Relaxed surfaces of AlS (R3m)

Miller indices refer to the conventional cell with roughly a = 3.5 Å, c = 23.3 Å. A slab's termination, or an adsorbate's site, needn't be the most stable one. Unless it was free, the lattice is the bulk crystal's, which may come from another functional.

A (0001) slab (4 Al and 4 S atoms), relaxed in r2SCAN+rVV10 with the first 4 atoms held:
8
Lattice="3.5634 0 0 -1.7817 3.086 0 0 0 26.5462" pbc="T T F"
Al 0 2.057 10.599
S 0 0 11.647
S 0 2.057 14.899
Al 1.782 1.029 15.948
S 0 0 6.96
Al 0 2.057 8.008
Al 1.782 1.029 18.538
S 0 2.057 19.586

A (11-20) slab (14 Al and 14 S atoms), relaxed in r2SCAN+rVV10:
28
Lattice="6.172 0 0 2.0573 7.9393 0 0 0 24.6102" pbc="T T F"
S 6.168 6.926 6.844
S 4.072 3.642 6.853
Al 5.913 0.063 7.344
Al 5.898 2.604 7.349
Al 3.151 2.618 8.642
Al 5.225 7.925 8.639
S 3.159 6.859 8.736
S 1.097 3.712 8.753
Al 0.052 0.001 10.53
Al 6.219 2.615 10.532
S 4.151 3.625 10.512
S 6.218 6.92 10.512
Al 3.154 0.013 12.305
Al 3.147 2.591 12.305
S 1.085 3.648 12.305
S 3.146 6.904 12.305
Al 0.052 0.001 14.08
Al 6.219 2.615 14.078
S 4.151 3.625 14.098
S 6.218 6.92 14.099
S 1.097 3.712 15.857
S 3.159 6.859 15.874
Al 3.151 2.618 15.968
Al 5.225 7.925 15.972
Al 5.913 0.063 17.266
Al 5.898 2.604 17.261
S 4.072 3.642 17.758
S 6.168 6.926 17.766

A (0 1 -1 11) slab (14 Al and 14 S atoms), relaxed in r2SCAN+rVV10 with the first 10 atoms held:
28
Lattice="3.5634 0 0 1.7817 13.8228 0 0 0 26.6191" pbc="T T F"
Al 3.563 12.497 11.954
Al 3.563 2.688 12.302
S 3.563 10.21 12.277
S 1.782 4.132 12.569
Al 1.782 9.97 13.726
S 1.782 7.684 14.05
Al 1.782 0.162 14.075
S 3.563 1.606 14.342
Al 3.563 7.444 15.499
Al 1.782 11.458 15.847
S 3.563 4.381 7.193
S 1.782 7.67 7.325
Al 3.563 6.627 8.007
Al 1.782 3.711 8.438
S 1.782 1.417 8.696
Al 3.563 1.211 10.156
S 3.563 6.595 10.406
Al 1.782 5.189 10.529
S 1.782 12.741 10.516
S 3.563 5.1 15.642
S 3.563 12.9 16.132
Al 1.782 4.926 17.049
Al 3.563 8.906 17.649
S 1.782 10.353 17.894
S 1.782 2.866 18.095
Al 3.563 4.012 19.219
Al 1.782 6.39 19.185
S 3.563 7.806 19.697

A (1 0 -1 10) slab (14 Al and 14 S atoms), relaxed in r2SCAN+rVV10 with the first 12 atoms held:
28
Lattice="3.5634 0 0 0 12.9942 0 0 0 27.0579" pbc="T T F"
S 0 11.969 10.731
Al 1.782 12.143 12.189
Al 0 8.117 12.354
S 1.782 1.418 12.617
S 1.782 6.662 12.556
Al 0 1.592 14.075
Al 1.782 10.56 14.24
S 0 9.105 14.441
S 0 3.861 14.502
Al 1.782 4.035 15.96
Al 0 0.009 16.125
S 1.782 11.548 16.327
S 1.782 3.361 7.158
S 0 6.653 7.176
Al 0 4.372 7.887
Al 1.782 7.268 8.448
S 1.782 9.547 8.81
S 0 4.297 10.284
Al 0 9.693 10.277
Al 1.782 5.695 10.471
S 1.782 6.368 16.204
Al 0 6.48 17.618
Al 1.782 2.474 18.041
S 0 1.014 18.221
S 0 8.488 18.758
Al 0 4.92 19.689
Al 1.782 7.287 19.828
S 1.782 3.481 20.135
